Relaxed structures from a DFT study of the aqueous equilibrium [Ba(H2O)9]²⁺ + C2H4O7P2⁴⁻ ⇌ [Ba(C2H4O7P2)(H2O)4]²⁻ + 5 H2O; ligand, in any protonation state: 1-hydroxyethane-1,1-diphosphonate

They can include metastable forms and fragments. Learned potentials proposed many of the starting structures.

A dissolved species (1 Ba, 2 C, 16 H, 13 O and 2 P atoms, charge -2, singlet), relaxed in B3LYP-D4 in a continuum of water:
34
pbc="F F F"
Ba -0.355 -0.993 -0.396
O -1.157 1.146 1.503
P -0.942 2.25 0.446
O -1.09 1.636 -0.954
O -1.803 3.486 0.695
C 0.809 2.882 0.612
C 1.164 3.71 -0.632
O 0.836 3.745 1.78
P 2.101 1.56 0.887
O 1.846 0.506 -0.203
O 3.462 2.239 0.754
O 1.884 0.972 2.293
H 2.109 4.248 -0.468
H 0.377 4.452 -0.844
H 1.279 3.071 -1.519
O -2.921 -0.741 0.989
O -0.87 -3.704 0.635
O 0.811 -1.419 2.17
O -1.868 -2.484 -2.398
O 0.245 -0.795 -3.236
O 1.372 -3.245 -1.009
H 0.001 4.246 1.766
H -3.071 -1.3 1.765
H -2.405 0.049 1.322
H -1.631 -4.245 0.374
H -0.78 -3.844 1.591
H 1.227 -0.504 2.282
H 0.178 -1.502 2.898
H -1.83 -3.453 -2.414
H -2.784 -2.267 -2.634
H 1.089 -1.131 -3.573
H -0.403 -1.501 -3.421
H 2.276 -3.274 -0.659
H 0.844 -3.797 -0.401

A dissolved species (1 Ba, 2 C, 18 H, 14 O and 2 P atoms, charge -2, singlet), relaxed in B3LYP-D4 in a continuum of water:
37
pbc="F F F"
Ba -0.746 1.625 -0.126
O 0.72 -2.442 -2.089
P 2.069 -2.508 -1.207
O 2.838 -3.728 -1.636
O 2.788 -1.179 -1.273
C 1.429 -2.783 0.515
C 2.587 -2.823 1.516
O 0.714 -4.037 0.527
P 0.185 -1.481 0.982
O 0.964 -0.19 1.246
O -0.612 -1.954 2.187
O -0.713 -1.289 -0.269
H 3.267 -3.656 1.274
H 2.203 -2.977 2.536
H 3.165 -1.889 1.498
O 0.825 2.263 2.243
O -2.059 0.485 2.241
O -2.592 3.778 0.681
O -2.996 -0.04 -0.859
O -1.493 2.623 -2.812
O -0.693 4.255 -0.987
O 1.465 1.104 -1.716
H 0.026 -1.939 -1.554
H 1.304 -4.721 0.169
H 0.341 2.37 3.076
H 0.981 1.29 2.152
H -1.667 -0.413 2.362
H -3.008 0.326 2.126
H -1.936 4.187 0.024
H -3.459 3.823 0.252
H -2.314 -0.734 -0.676
H -3.225 -0.144 -1.795
H -1.212 3.427 -2.261
H -2.434 2.752 -3.002
H -0.201 5.078 -1.108
H 1.534 1.295 -2.662
H 1.957 0.247 -1.576

A dissolved species (1 Ba, 2 C, 14 H, 12 O and 2 P atoms, charge -2, singlet), relaxed in B3LYP-D4 in a continuum of water:
31
pbc="F F F"
Ba -0.905 -0.225 -0.669
O 0.647 1.905 0.176
P 1.912 1.068 0.447
O 3.211 1.822 0.191
O 1.806 -0.253 -0.343
C 1.898 0.616 2.264
C 1.869 1.887 3.109
O 3.15 -0.067 2.559
P 0.536 -0.577 2.756
O -0.739 -0.203 1.984
O 1.076 -1.954 2.308
O 0.363 -0.487 4.267
H 0.913 2.417 2.983
H 2.68 2.572 2.815
H 1.989 1.645 4.175
O -0.948 -1.677 -3.237
O -0.49 1.103 -3.279
O -3.405 -1.188 -1.981
O -0.252 -2.84 0.212
O -2.892 1.581 -1.857
H 3.006 -1.002 2.327
H -0.645 -0.893 -3.732
H -0.452 -2.429 -3.594
H -1.302 1.627 -3.146
H 0.216 1.749 -3.432
H -2.852 -1.623 -2.659
H -4.093 -1.828 -1.748
H 0.355 -3.348 -0.346
H 0.292 -2.566 1.017
H -3.515 0.85 -2.033
H -3.43 2.319 -1.534

A dissolved species with 12 outer waters (1 Ba, 2 C, 40 H, 25 O and 2 P atoms, charge -2, singlet), relaxed in B3LYP-D4 in a continuum of water:
70
pbc="F F F"
Ba -0.186 -1.003 -0.323
O -0.909 1 1.492
P -0.479 2.206 0.621
O -0.467 1.738 -0.839
O -1.318 3.448 0.888
C 1.261 2.679 1.083
C 1.808 3.639 0.017
O 1.203 3.353 2.365
P 2.416 1.218 1.277
O 2.108 0.29 0.092
O 3.844 1.77 1.22
O 2.119 0.535 2.616
H 2.761 4.07 0.352
H 1.098 4.462 -0.162
H 1.977 3.121 -0.936
O -3.309 -0.02 0.905
O -1.622 -3.431 0.176
O 1.042 -1.863 2.09
O -2.769 -3.171 -2.258
O -0.773 -1.371 -3.09
O 1.585 -3.046 -1.291
H 0.49 4.012 2.312
H -3.359 -0.836 1.451
H -2.459 0.418 1.182
H -2.093 -3.541 -0.689
H -1.131 -4.253 0.325
H 1.468 -0.996 2.349
H 0.394 -2.055 2.809
H -3.399 -3.783 -2.667
H -3.287 -2.346 -2.039
H 0.089 -1.572 -3.516
H -1.315 -2.186 -3.097
H 2.175 -3.258 -0.519
H 1.131 -3.875 -1.504
O -2.632 0.527 -3.722
H -3.018 0.355 -4.594
H -1.889 -0.119 -3.629
O 2.985 -3.376 0.991
H 2.29 -2.899 1.516
H 3.005 -4.277 1.347
O 2.665 0.851 -2.486
H 2.498 0 -2.94
H 2.438 0.677 -1.535
O -1.548 3.016 -2.93
H -1.124 2.626 -2.121
H -1.978 2.235 -3.335
O -3.031 -2.416 2.296
H -2.6 -2.898 1.549
H -3.772 -2.972 2.58
O -0.884 -1.999 4.068
H -0.735 -1.024 4.138
H -1.687 -2.107 3.512
O -3.965 -0.832 -1.65
H -3.681 -0.485 -0.77
H -3.565 -0.241 -2.325
O -3.997 2.833 0.647
H -3.99 1.865 0.76
H -3.044 3.085 0.734
O 3.953 3.826 3.027
H 2.982 3.929 2.994
H 4.076 3.081 2.387
O -0.23 0.693 4.046
H -0.648 0.887 3.166
H 0.71 0.648 3.755
O 5.026 1.857 -1.234
H 4.327 1.492 -1.815
H 4.609 1.837 -0.334
O 1.931 -1.667 -3.626
H 2.428 -2.114 -4.326
H 1.997 -2.248 -2.83
